Relaxed structures from a DFT study of these cases:
- dissolved Cu in Ta4N3 (I4/mmm)
- interstitial Cu in Ta4N3 (I4/mmm)
- Cu on N's site in Ta4N3 (I4/mmm)
- Cu on Ta's site in Ta4N3 (I4/mmm)
- Cu migration by the interstitial mechanism in Ta4N3 (I4/mmm)
- Cu migration by the vacancy mechanism in Ta4N3 (I4/mmm)

They can include metastable forms and reference structures, such as a clean host or a free molecule. Learned potentials proposed many of the starting structures, and made any amorphous part.

The perfect supercell (48 N and 64 Ta atoms), relaxed in r2SCAN:
112
Lattice="0 -8.7615 -8.5782 0 -8.7615 8.5782 -8.7615 0 -8.5782" pbc="T T T"
N -6.576 -8.763 -15.011
N -6.577 -10.953 -12.867
Ta -6.576 -8.763 -12.867
N -6.577 -6.572 -12.867
Ta -4.386 -8.763 -10.868
N -6.577 -13.144 -10.722
N -4.386 -10.953 -10.722
N -6.577 -8.763 -10.722
N -2.196 -8.763 -10.722
N -4.386 -6.572 -10.722
N -6.577 -4.382 -10.722
Ta -6.576 -10.953 -10.577
Ta -6.576 -6.573 -10.577
Ta -6.577 -13.144 -8.578
N -4.386 -13.144 -8.578
Ta -4.386 -10.953 -8.578
Ta -6.576 -8.763 -8.578
N -4.386 -8.763 -8.578
Ta -2.196 -8.763 -8.578
N -0.005 -8.763 -8.578
Ta -4.386 -6.572 -8.578
Ta -6.577 -4.382 -8.578
N -4.386 -4.382 -8.578
Ta -6.577 -15.334 -6.579
Ta -6.577 -10.953 -6.579
Ta -2.196 -10.953 -6.579
Ta -6.577 -6.572 -6.579
Ta -2.196 -6.572 -6.579
Ta -6.577 -2.192 -6.579
N -4.386 -15.334 -6.433
N -6.576 -13.143 -6.433
N -2.195 -13.143 -6.433
N -4.386 -10.954 -6.433
N -0.005 -10.954 -6.433
N -6.576 -8.763 -6.433
N -2.196 -8.763 -6.433
N -4.386 -6.573 -6.433
N -0.006 -6.573 -6.433
N -6.576 -4.382 -6.433
N -2.196 -4.382 -6.433
N -4.386 -2.192 -6.433
Ta -4.386 -13.144 -6.288
Ta -4.386 -8.763 -6.288
Ta -0.005 -8.763 -6.288
Ta -4.386 -4.383 -6.288
Ta -4.386 -15.334 -4.289
N -2.196 -15.334 -4.289
Ta -6.576 -13.144 -4.289
Ta -2.196 -13.144 -4.289
N -6.576 -10.953 -4.289
Ta -4.386 -10.953 -4.289
N -2.196 -10.953 -4.289
Ta -0.005 -10.953 -4.289
Ta -6.577 -8.763 -4.289
Ta -2.196 -8.763 -4.289
N -6.577 -6.572 -4.289
Ta -4.386 -6.573 -4.289
N -2.196 -6.573 -4.289
Ta -0.005 -6.573 -4.289
Ta -6.576 -4.382 -4.289
Ta -2.196 -4.382 -4.289
Ta -4.386 -2.192 -4.289
N -2.196 -2.192 -4.289
Ta -4.386 -13.143 -2.29
Ta -0.005 -13.144 -2.29
Ta -4.386 -8.763 -2.29
Ta -0.005 -8.763 -2.29
Ta -4.386 -4.382 -2.29
Ta -0.005 -4.382 -2.29
N -0.005 -15.334 -2.144
N -2.196 -13.144 -2.144
N -4.386 -10.953 -2.144
N -0.005 -10.953 -2.144
N -6.577 -8.763 -2.144
N -2.196 -8.763 -2.144
N -4.386 -6.572 -2.144
N -0.005 -6.572 -2.144
N -2.196 -4.382 -2.144
N -0.005 -2.192 -2.144
Ta -2.196 -15.334 -1.999
Ta -6.576 -10.953 -1.999
Ta -2.196 -10.954 -1.999
Ta -6.576 -6.573 -1.999
Ta -2.196 -6.573 -1.999
Ta -2.196 -2.192 -1.999
Ta -0.005 -15.334 0
Ta -2.196 -13.144 0.001
N -0.005 -13.144 0
Ta -4.386 -10.953 0
Ta -0.005 -10.953 0
Ta -6.577 -8.763 0
N -4.386 -8.763 0
Ta -2.196 -8.763 0
N -0.005 -8.763 0
Ta -4.386 -6.573 0
Ta -0.005 -6.573 0
Ta -2.196 -4.382 0
N -0.005 -4.382 0
Ta -0.005 -2.192 0
Ta -2.196 -10.953 2
Ta -2.196 -6.572 1.999
N -0.005 -10.954 2.145
N -2.196 -8.763 2.145
N -0.005 -6.573 2.145
Ta -0.005 -13.144 2.291
Ta -4.386 -8.763 2.291
Ta -0.005 -8.763 2.29
Ta -0.005 -4.383 2.29
Ta -0.005 -10.953 4.29
Ta -2.196 -8.763 4.29
Ta -0.005 -6.572 4.289
Ta -0.005 -8.763 6.289
